Relaxed surfaces of Y2TiO5 (Pnma)

Miller indices refer to the conventional cell with roughly a = 10.3 Å, b = 3.7 Å, c = 11.2 Å. A slab's termination, or an adsorbate's site, needn't be the most stable one. Unless it was free, the lattice is the bulk crystal's, which may come from another functional.

A (210) slab (80 O, 16 Ti and 32 Y atoms), relaxed in PBEsol:
128
Lattice="11.1851 0 0 0 12.6305 0 0 0 25.9104" pbc="T T F"
O 2.679 5.82 7.539
O 2.913 12.136 7.539
O 5.953 5.582 7.745
O 9.877 5.746 7.666
O 10.824 11.898 7.745
O 6.901 12.061 7.666
O 7.363 2.59 7.819
O 9.414 8.905 7.819
O 1.164 2.671 8.016
O 4.428 8.986 8.016
Ti 4.237 5.217 8.276
Ti 1.355 11.532 8.276
Y 3.026 1.6 8.537
Y 8.101 4.608 8.479
Y 0.604 4.784 8.459
Y 2.566 7.915 8.537
Y 8.677 10.923 8.479
Y 4.988 11.099 8.459
Ti 6.952 1.079 8.619
Ti 9.826 7.394 8.619
Y 10.631 1.449 8.709
Y 6.146 7.764 8.709
O 5.076 0.743 9.007
O 0.517 7.058 9.007
O 8.679 0.452 9.207
O 3.838 3.696 9.154
O 8.099 6.768 9.207
O 1.754 10.012 9.154
O 9.987 3.58 9.338
O 6.791 9.896 9.338
O 1.339 0.306 9.473
O 4.254 6.621 9.473
O 6.898 1.62 10.599
O 9.879 7.936 10.599
O 3.027 1.624 10.735
O 7.363 4.638 10.678
O 1.162 4.805 10.665
O 2.565 7.939 10.735
O 9.415 10.954 10.678
O 4.431 11.12 10.665
O 10.718 1.334 10.915
O 6.06 7.649 10.915
Ti 1.346 0.966 11.319
Ti 4.246 7.282 11.319
Y 4.995 0.619 11.365
Y 3.097 3.785 11.403
Y 0.598 6.935 11.365
Y 2.495 10.101 11.403
Y 8.647 0.418 11.459
Y 8.131 6.734 11.459
Y 10.541 3.597 11.56
Y 6.236 9.912 11.56
Ti 6.941 3.213 11.658
Ti 9.837 9.529 11.658
O 5.113 2.865 12.009
O 0.48 9.18 12.009
O 8.62 2.557 12.231
O 8.158 8.873 12.231
O 1.304 2.563 12.338
O 10.017 5.718 12.267
O 3.866 5.853 12.273
O 4.288 8.878 12.338
O 6.761 12.033 12.267
O 1.727 12.168 12.273
O 9.458 0.462 13.638
O 4.424 0.597 13.643
O 6.897 3.752 13.572
O 7.319 6.778 13.638
O 1.169 6.913 13.643
O 9.881 10.067 13.572
O 3.027 3.758 13.679
O 2.565 10.073 13.679
O 10.705 3.451 13.901
O 6.072 9.766 13.901
Ti 1.348 3.102 14.253
Ti 4.244 9.417 14.253
Y 4.949 2.718 14.35
Y 0.644 9.033 14.35
Y 8.69 2.53 14.507
Y 10.587 5.696 14.546
Y 3.055 5.897 14.451
Y 8.088 8.845 14.507
Y 6.19 12.011 14.546
Y 2.538 12.212 14.451
Ti 6.939 5.349 14.591
Ti 9.839 11.664 14.591
O 5.125 4.981 14.996
O 0.467 11.297 14.996
O 6.754 1.511 15.246
O 1.77 1.677 15.233
O 8.62 4.691 15.175
O 10.023 7.826 15.246
O 3.822 7.992 15.233
O 8.158 11.007 15.175
O 1.306 4.695 15.311
O 4.287 11.01 15.311
O 6.931 6.01 16.438
O 9.846 12.325 16.438
O 4.394 2.735 16.573
O 1.198 9.05 16.573
O 3.086 5.863 16.703
O 2.506 12.178 16.703
O 9.431 2.619 16.757
O 7.347 8.934 16.757
O 10.668 5.572 16.903
O 6.11 11.888 16.903
Y 5.039 4.866 17.201
Y 0.554 11.182 17.201
Ti 1.36 5.237 17.292
Ti 4.233 11.552 17.292
Y 2.508 1.707 17.431
Y 8.619 4.715 17.373
Y 3.084 8.023 17.431
Y 8.159 11.031 17.373
Y 6.197 1.532 17.452
Y 10.581 7.847 17.452
Ti 9.83 1.099 17.634
Ti 6.948 7.414 17.634
O 6.757 3.644 17.895
O 10.021 9.96 17.895
O 1.771 3.725 18.092
O 3.822 10.041 18.092
O 4.284 0.57 18.244
O 0.361 0.733 18.165
O 1.308 6.885 18.244
O 5.232 7.048 18.165
O 8.272 0.495 18.372
O 8.506 6.81 18.372

A (103) slab (60 O, 12 Ti and 24 Y atoms), relaxed in PBEsol with the first 32 atoms held:
96
Lattice="3.6645 0 0 0 32.8245 0 0 0 25.3416" pbc="T T F"
O 0.916 8.186 11.155
O 0.916 18.75 11.248
O 0.916 30.097 11.313
O 0.916 21.59 11.547
O 2.748 5.293 11.589
Y 2.748 20.146 11.603
Ti 2.748 30.692 11.562
Y 2.748 9.404 11.663
O 0.916 2.007 12.163
O 0.916 24.242 12.373
O 0.916 13.178 12.476
Y 0.916 28.057 12.475
O 2.748 32.181 12.521
Y 0.916 6.366 12.557
O 0.916 15.879 12.561
Ti 2.748 24.859 12.563
Y 2.748 3.305 12.784
O 0.916 10.314 12.82
Ti 0.916 17.637 12.778
O 2.748 26.617 12.781
Y 2.748 14.438 12.866
O 2.748 29.318 12.866
O 2.748 18.253 12.969
O 2.748 7.664 13.179
Y 0.916 0.267 13.679
Y 0.916 22.35 13.738
O 0.916 4.378 13.753
Ti 0.916 11.803 13.78
O 2.748 20.906 13.795
O 2.748 12.399 14.028
O 2.748 23.745 14.093
O 2.748 1.485 14.186
O 0.916 20.315 7.537
O 0.916 31.322 7.615
O 0.916 9.188 7.767
Ti 2.748 20.822 8.026
Y 2.748 10.509 8.187
O 0.916 11.865 8.25
O 0.916 15.057 8.188
Y 2.748 32.312 8.242
O 2.748 28.384 8.342
Ti 2.748 15.169 8.741
O 0.916 25.22 8.745
O 2.748 22.309 8.87
Y 0.916 29.449 8.946
O 0.916 3.66 9.023
O 0.916 6.275 8.96
O 2.748 16.96 9.109
O 0.916 0.75 9.187
Ti 0.916 8.036 9.223
Y 0.916 18.257 9.177
O 2.748 19.594 9.349
Y 2.748 26.461 9.281
Y 2.748 4.813 9.46
O 2.748 8.66 9.485
O 2.748 30.842 9.707
Y 0.916 23.56 10.035
Ti 0.916 2.201 10.209
Y 0.916 12.557 10.239
O 2.748 14.204 10.218
O 2.748 11.289 10.366
O 0.916 27.473 10.432
O 2.748 2.762 10.527
O 2.748 24.546 10.721
O 0.916 17.949 14.621
O 0.916 6.909 14.815
O 2.748 15.022 14.91
O 0.916 31.206 14.976
Ti 2.748 7.47 15.132
O 0.916 28.292 15.123
Y 2.748 29.939 15.102
Y 2.748 18.935 15.306
O 0.916 11.654 15.634
O 0.916 1.011 15.857
Y 0.916 4.858 15.881
O 0.916 22.902 15.993
Ti 2.748 1.635 16.118
Y 0.916 16.034 16.061
O 2.748 8.921 16.154
Y 2.748 24.238 16.165
O 0.916 25.535 16.232
O 2.748 6.011 16.318
O 2.748 3.396 16.382
Y 2.748 13.047 16.396
O 0.916 20.187 16.472
O 2.748 17.275 16.597
Ti 0.916 27.327 16.601
O 0.916 14.111 17
Y 0.916 10.183 17.1
O 2.748 30.63 17.092
O 2.748 27.438 17.154
Y 0.916 31.986 17.154
Ti 0.916 21.674 17.316
O 2.748 0.483 17.575
O 2.748 11.174 17.726
O 2.748 22.181 17.805

A (211) slab (80 O, 16 Ti and 32 Y atoms), relaxed in PBEsol:
128
Lattice="11.7701 0 0 -2.2818 12.4227 0 0 0 27.7647" pbc="T T F"
O 8.24 0.987 7.568
O 7.883 4.155 7.924
Y 4.244 12.141 8.121
O 9.894 7.585 8.435
O 8.781 10.68 8.505
O 5.933 1.66 8.556
Ti 7.644 2.524 8.571
O 0.033 1.452 8.759
Y 9.862 0.091 8.932
Y 8.292 6.113 8.909
O 1.734 8.388 9.328
Ti 9.146 9.162 9.325
O 3.068 2.286 9.379
O 0.797 5.005 9.413
O 7.604 8.118 9.429
O 5.647 11.535 9.493
O 9.189 2.195 9.622
Ti 1.571 1.349 9.74
Y 11 3.478 9.695
Y -0.173 6.991 9.744
O 2.791 11.693 9.8
O 9.876 5.421 10.156
O -0.881 9.153 10.253
Y 0.958 10.369 10.287
Y 2.572 4.282 10.448
O 4.787 8.621 10.392
O 6.888 2.942 10.463
Ti 3.09 8.042 10.511
Y 4.997 1.572 10.605
O 6.759 5.92 10.663
O -0.193 12.305 10.655
O 0.993 2.636 10.92
O 8.556 9.651 11.228
Y 4.466 10.874 11.232
O 9.989 0.181 11.251
O 4.575 3.713 11.349
O 2.755 6.441 11.262
Ti 6.354 4.42 11.518
Y 6.816 8.139 11.463
O 2.58 9.444 11.588
Y 8.51 1.976 11.756
O 10.487 3.281 11.836
O 6.64 0.645 12.027
O -0.295 6.992 12.029
Ti 7.977 11.151 12.231
O 6.311 10.195 12.307
Y 9.737 5.456 12.432
O 0.439 10.323 12.426
O 7.925 4.053 12.509
Y -1.431 8.937 12.52
O 2.014 4.187 12.565
Ti 0.386 3.225 12.706
O 3.892 1.341 12.806
O 8.649 7.412 12.886
O 9.672 11.099 13.074
Y -0.187 12.399 13.052
O 5.703 4.849 13.348
Y 1.501 6.299 13.266
Ti 2.017 9.938 13.422
O 5.506 7.901 13.491
O 3.759 10.645 13.458
O 0.778 1.842 13.715
Y 3.892 3.457 13.686
O -0.193 4.744 13.682
O 8.71 2.063 14.049
Y 5.596 0.448 14.079
O 7.4 11.584 14.083
O 3.447 5.683 14.307
Ti 5.189 6.389 14.342
O 1.7 8.426 14.273
O 1.503 11.478 14.417
Y 5.705 10.028 14.499
Y 7.393 3.929 14.713
O 9.304 5.228 14.691
O -1.443 8.916 14.879
O 5.596 2.564 14.959
Ti 9.102 0.68 15.059
Y 8.637 7.39 15.245
O 5.193 12.14 15.2
O 6.767 6.005 15.338
Y 9.239 10.872 15.333
O -0.719 12.274 15.256
Ti -0.771 5.176 15.534
O 0.895 6.132 15.457
O 2.848 3.26 15.738
O 7.501 9.335 15.736
O 10.771 0.624 15.928
Y 0.978 1.929 16.009
O 4.627 6.884 16.177
Ti 0.852 11.908 16.246
Y 0.391 8.188 16.301
O 4.914 0.191 16.416
O -0.501 3.724 16.514
Y 2.74 5.453 16.533
O 10.42 6.676 16.537
O 4.451 9.886 16.502
O 8.495 1.269 16.845
O 7.399 4.023 17.109
O 0.448 10.408 17.101
Y 4.491 2.333 17.159
O 2.6 0.963 17.302
Ti 4.116 8.286 17.254
Y 4.634 12.045 17.317
O 2.42 7.706 17.373
Y 6.249 5.959 17.478
O 8.088 7.175 17.512
O 9.1 10.906 17.608
Ti 7.917 2.556 18.025
O 4.415 4.634 17.965
Y 7.38 9.336 18.021
Y 10.258 0.427 18.069
O 0.299 1.71 18.143
O 1.559 4.793 18.271
O -0.398 8.21 18.336
O 6.42 1.619 18.386
Ti 9.83 7.166 18.44
O 5.472 7.939 18.437
O 6.409 11.322 18.352
Y -0.373 3.814 18.833
Y -1.085 10.214 18.856
O 9.455 2.452 19.006
Ti 1.844 1.381 19.193
O 3.555 2.245 19.209
O 10.196 5.648 19.26
O 9.082 8.742 19.33
Y 2.963 4.187 19.644
O -0.677 12.173 19.84
O 1.249 2.918 20.197

A (311) slab (100 O, 20 Ti and 40 Y atoms), relaxed in PBEsol:
160
Lattice="11.7701 0 0 -3.4228 14.6615 0 0 0 29.4092" pbc="T T F"
O -0.041 4.654 7.506
O 0.515 1.79 8.29
O 6.685 13.098 8.458
Ti -0.147 3.593 8.767
O 7.022 9.879 8.8
O 4.147 2.827 8.926
Y 10.586 0.581 8.983
O 9.954 2.645 9.085
O 4.939 6.44 9.199
Y 3.395 4.852 9.396
Ti 6.412 11.624 9.399
Y 5.264 8.652 9.469
O 4.726 10.789 9.544
Y 2.137 1.526 9.673
O -0.349 14.19 9.725
O 1.553 3.759 9.783
O -1.168 10.62 9.807
O 7.12 3.459 9.946
Ti 5.479 2.723 10.162
O 9.926 7.559 10.168
Y 8.645 9.368 10.205
O 1.894 11.546 10.239
Y -1.957 12.793 10.306
O 0.377 0.117 10.403
O -0.862 4.623 10.528
Y 6.652 5.691 10.491
O 7.995 11.526 10.496
O 9.017 0.781 10.76
O 6.794 7.993 10.842
Ti 0.382 10.721 10.772
Y 1.425 13.704 10.866
Y 9.191 3.143 11.027
O 4.857 4.251 10.992
O 5.108 1.318 11.212
O 5.715 12.462 11.168
Ti 10.271 6.272 11.278
O 3.943 8.779 11.338
O 2.761 5.582 11.399
O 8.602 5.322 11.505
Y 3.86 11.137 11.547
O -0.178 12.215 11.672
O 1.985 2.042 11.908
Y 0.861 4.122 11.931
O 3.417 13.388 11.88
Ti 5.19 14.142 11.886
Y 2.09 7.617 12.033
O 0.881 9.502 12.004
O 0.223 6.361 12.155
O 8.698 9.842 12.462
O -2.439 13.037 12.456
Y 0.249 0.661 12.581
O 10.963 2.707 12.623
Ti 4.223 5.253 12.589
O 5.999 5.9 12.577
Y 7.347 11.803 12.619
Y 5.616 8.24 12.855
O 6.767 13.984 12.927
O 0.861 14.075 12.957
O 7.795 3.294 13.134
O 9.695 6.999 13.079
O 5.532 10.502 13.148
Y 3.774 1.619 13.193
Ti -0.764 13.157 13.299
O 3.745 6.876 13.423
O 7.961 0.274 13.591
O 3.811 3.939 13.683
Y 8.047 5.558 13.729
Ti 9.096 8.689 13.753
O 2.751 11.359 13.798
O 2.088 0.176 13.963
O 7.472 7.741 14.057
O 1.574 7.898 14.124
Y 2.753 13.613 14.195
Ti 7.456 1.99 14.263
O 0.834 4.57 14.297
Y 0.96 10.075 14.313
O 5.708 1.278 14.364
Y -0.278 6.565 14.469
O -0.963 8.803 14.56
O -0.362 12.007 14.564
O -0.178 0.895 14.849
O 7.569 12.353 14.846
Y 10.907 3.134 14.94
O 4.921 8.421 15.045
O 9.795 5.128 15.112
Ti 3.173 7.709 15.146
Y 6.246 14.285 15.096
Y 4.453 10.747 15.215
O 9.055 1.801 15.285
O 3.157 1.957 15.353
O 8.542 9.522 15.447
O 4.456 13.001 15.611
Ti 1.533 1.009 15.656
Y 2.582 4.14 15.681
O 6.819 5.759 15.727
O 2.668 9.424 15.818
O 6.885 2.822 15.986
Ti 7.97 11.203 16.11
Y 6.856 8.08 16.217
O 0.935 2.7 16.33
O 2.834 6.404 16.276
O 1.674 13.858 16.261
O 6.346 10.285 16.453
O 0.44 10.376 16.483
Y 5.013 1.459 16.554
O 4.63 3.798 16.833
Ti 6.406 4.446 16.82
O -0.334 6.991 16.786
Y -1.39 9.038 16.828
Y -0.141 12.557 16.79
O -1.492 14.518 16.947
O -2.124 11.323 16.953
O 10.406 3.337 17.254
O 9.748 0.196 17.406
Y 8.539 2.082 17.376
Y 9.768 5.577 17.478
O 8.644 7.656 17.501
Ti 2.017 10.218 17.523
O 3.79 10.972 17.529
O 7.384 12.145 17.737
O 2.028 4.377 17.905
Y 3.346 13.224 17.862
O 7.868 4.116 18.01
O 6.687 0.92 18.071
Ti 0.359 3.426 18.131
O 5.522 8.381 18.197
O 1.491 11.899 18.241
O 5.773 5.448 18.417
Y 1.439 6.556 18.383
Y 5.781 10.656 18.543
O 3.835 1.706 18.567
O 1.612 8.918 18.65
Ti 6.824 13.639 18.638
Y 3.978 4.008 18.918
O -0.279 5.076 18.881
O -0.789 12.834 18.913
O -1.518 9.582 19.006
Y -2.607 11.567 19.103
Y 1.984 0.33 19.204
O 0.703 2.14 19.241
Ti 5.151 6.976 19.247
O 5.312 12.814 19.17
O 3.509 6.24 19.463
O 9.076 5.94 19.626
O 8.374 13.74 19.603
Y 8.492 8.173 19.736
O 7.556 10.17 19.685
Y 5.365 1.047 19.94
O 2.481 13.571 19.866
Y 7.234 4.846 20.013
Ti 0.794 12.737 20.011
O 5.69 3.258 20.211
O 0.675 7.053 20.324
Y 0.043 9.118 20.426
O 6.482 6.871 20.483
Ti -0.994 6.105 20.642
O 0.185 14.481 20.609
O 0.522 11.262 20.952
O -1.656 7.909 21.119
O -1.1 5.044 21.903

A (102) slab (60 O, 12 Ti and 24 Y atoms), relaxed in PBEsol with the first 44 atoms held:
96
Lattice="3.6645 0 0 0 23.4173 0 0 0 30.3649" pbc="T T F"
Y 0.916 18.471 11.934
O 2.748 17.001 12.02
O 2.748 11.202 12.168
Y 0.916 12.638 12.328
O 2.748 19.658 12.509
O 0.916 1.798 12.639
O 2.748 5.133 12.563
O 0.916 8.058 12.568
O 2.748 22.542 12.597
O 2.748 13.965 12.888
Y 2.748 9.186 13.252
Y 2.748 2.989 13.448
Y 0.916 6.049 13.681
Y 0.916 23.269 13.877
O 0.916 18.49 14.241
O 2.748 7.24 14.49
O 0.916 9.913 14.532
O 2.748 0.979 14.562
O 0.916 3.904 14.566
O 0.916 12.796 14.621
Y 2.748 19.816 14.801
O 0.916 21.252 14.961
O 0.916 15.454 15.109
Y 2.748 13.984 15.195
Ti 0.916 17.16 15.587
Ti 0.916 11.242 15.704
O 2.748 17.741 15.868
O 0.916 6.281 16.003
O 2.748 11.793 16.039
O 0.916 0.334 16.175
Ti 2.748 6.833 16.339
Ti 2.748 0.915 16.455
Y 0.916 4.091 16.847
O 2.748 2.621 16.933
O 2.748 20.24 17.081
Y 0.916 21.676 17.242
O 2.748 5.278 17.422
O 2.748 8.162 17.51
O 2.748 14.171 17.477
O 0.916 17.096 17.481
O 0.916 10.835 17.552
O 2.748 23.002 17.802
Y 2.748 18.224 18.165
Y 2.748 12.026 18.361
O 0.916 22.406 7.61
O 0.916 16.108 7.785
O 2.748 19.386 7.839
Y 2.748 23.26 8.379
Y 2.748 17.357 8.477
Y 0.916 20.326 8.642
Y 0.916 14.441 9.056
O 0.916 9.585 9.411
O 0.916 0.977 9.525
O 2.748 21.582 9.596
O 2.748 15.265 9.682
O 0.916 18.167 9.735
O 0.916 3.886 9.773
O 0.916 12.278 9.945
Y 2.748 10.751 9.975
O 0.916 6.48 10.108
Y 2.748 4.942 10.38
Ti 0.916 2.261 10.735
Ti 0.916 8.164 10.651
O 2.748 8.715 10.968
O 2.748 2.784 11.136
O 0.916 20.653 11.093
O 0.916 14.752 11.314
Ti 2.748 21.191 11.43
Ti 2.748 15.311 11.595
Y 0.916 15.095 18.578
Y 0.916 8.968 18.817
O 2.748 16.265 19.211
O 0.916 3.919 19.316
O 0.916 19.179 19.272
O 2.748 10.068 19.478
O 0.916 12.992 19.484
O 0.916 21.763 19.585
Y 2.748 5.558 19.807
O 0.916 6.872 19.79
Y 2.748 22.929 20.002
O 0.916 0.982 20.255
Ti 0.916 2.743 20.668
Ti 0.916 20.17 20.664
O 0.916 15.6 20.806
O 0.916 9.45 21.057
Ti 2.748 16.245 21.096
O 2.748 20.824 21.12
O 2.748 2.991 21.204
Ti 2.748 10.072 21.439
O 2.748 17.98 21.385
Y 0.916 13.473 21.685
O 2.748 6.119 21.822
O 2.748 11.79 21.903
Y 0.916 7.446 22.066
O 2.748 14.573 22.217
O 2.748 8.71 22.696

A (011) slab (60 O, 12 Ti and 24 Y atoms), relaxed in PBEsol:
96
Lattice="10.2867 0 0 0 11.7701 0 0 0 27.7912" pbc="T T F"
O 7.628 0.336 7.655
O 7.802 6.221 7.655
Ti 8.52 1.674 8.381
Ti 6.91 7.559 8.381
O 0.022 1.885 8.514
O 5.121 7.77 8.514
O 7.592 3.223 8.733
O 7.838 9.108 8.733
Y 8.625 5.135 9.377
Y 6.805 11.02 9.377
O 8.056 1.009 10.081
O 7.374 6.894 10.081
O 5.299 0.726 10.153
O 10.131 6.611 10.153
Y 0.962 2.288 10.388
Y 4.181 8.173 10.388
Y 6.408 2.562 10.547
Y 9.022 8.447 10.547
O 2.516 3.851 10.794
O 2.628 9.736 10.794
O 10.038 3.913 11.006
O 5.392 9.798 11.006
O 7.337 4.611 11.194
O 8.093 10.496 11.194
Y 1.237 5.611 11.526
Y 3.907 11.496 11.526
Ti 8.548 0.422 11.856
O 10.266 0.812 11.872
O 2.512 1.51 11.887
Ti 6.882 6.307 11.856
O 5.164 6.697 11.872
O 2.632 7.395 11.887
O 7.662 2.052 12.286
O 7.768 7.937 12.286
O 5.049 2.826 12.37
Ti 3.306 3.203 12.379
O 0.094 8.711 12.37
Ti 1.838 9.088 12.379
Y 8.816 3.918 12.908
Y 6.614 9.803 12.908
O 2.846 4.897 13.132
O 2.297 10.782 13.132
O 0.058 5.577 13.432
O 5.085 11.462 13.432
O 7.565 5.758 13.57
O 7.865 11.643 13.57
Y 1.222 0.906 13.756
Y 3.922 6.791 13.756
Y 6.365 1.556 14.035
Y 9.065 7.441 14.035
O 2.722 2.59 14.221
O 2.422 8.475 14.221
O 10.228 2.77 14.359
O 5.202 8.655 14.359
O 7.441 3.45 14.659
O 7.989 9.335 14.659
Y 1.471 4.429 14.883
Y 3.673 10.314 14.883
Ti 6.981 5.145 15.412
O 5.238 5.521 15.421
Ti 8.449 11.03 15.412
O 10.192 11.406 15.421
O 2.518 0.41 15.505
O 2.625 6.295 15.505
O 7.655 0.952 15.904
O 5.123 1.65 15.919
Ti 3.405 2.041 15.936
O 7.775 6.837 15.904
O 0.02 7.535 15.919
Ti 1.738 7.926 15.936
Y 9.05 2.736 16.265
Y 6.38 8.621 16.265
O 2.949 3.737 16.597
O 2.194 9.622 16.597
O 0.249 4.434 16.785
O 4.895 10.319 16.785
O 7.771 4.497 16.997
O 7.659 10.382 16.997
Y 3.879 5.785 17.244
Y 1.265 11.67 17.244
Y 6.106 0.174 17.404
Y 9.324 6.059 17.404
O 0.156 1.736 17.639
O 4.988 7.621 17.639
O 2.913 1.454 17.71
O 2.231 7.339 17.71
Y 1.662 3.212 18.414
Y 3.482 9.097 18.414
O 2.694 5.124 19.058
O 2.449 11.009 19.058
O 5.166 0.577 19.278
O 10.264 6.462 19.278
Ti 3.377 0.788 19.41
Ti 1.766 6.673 19.41
O 2.485 2.126 20.136
O 2.659 8.011 20.136
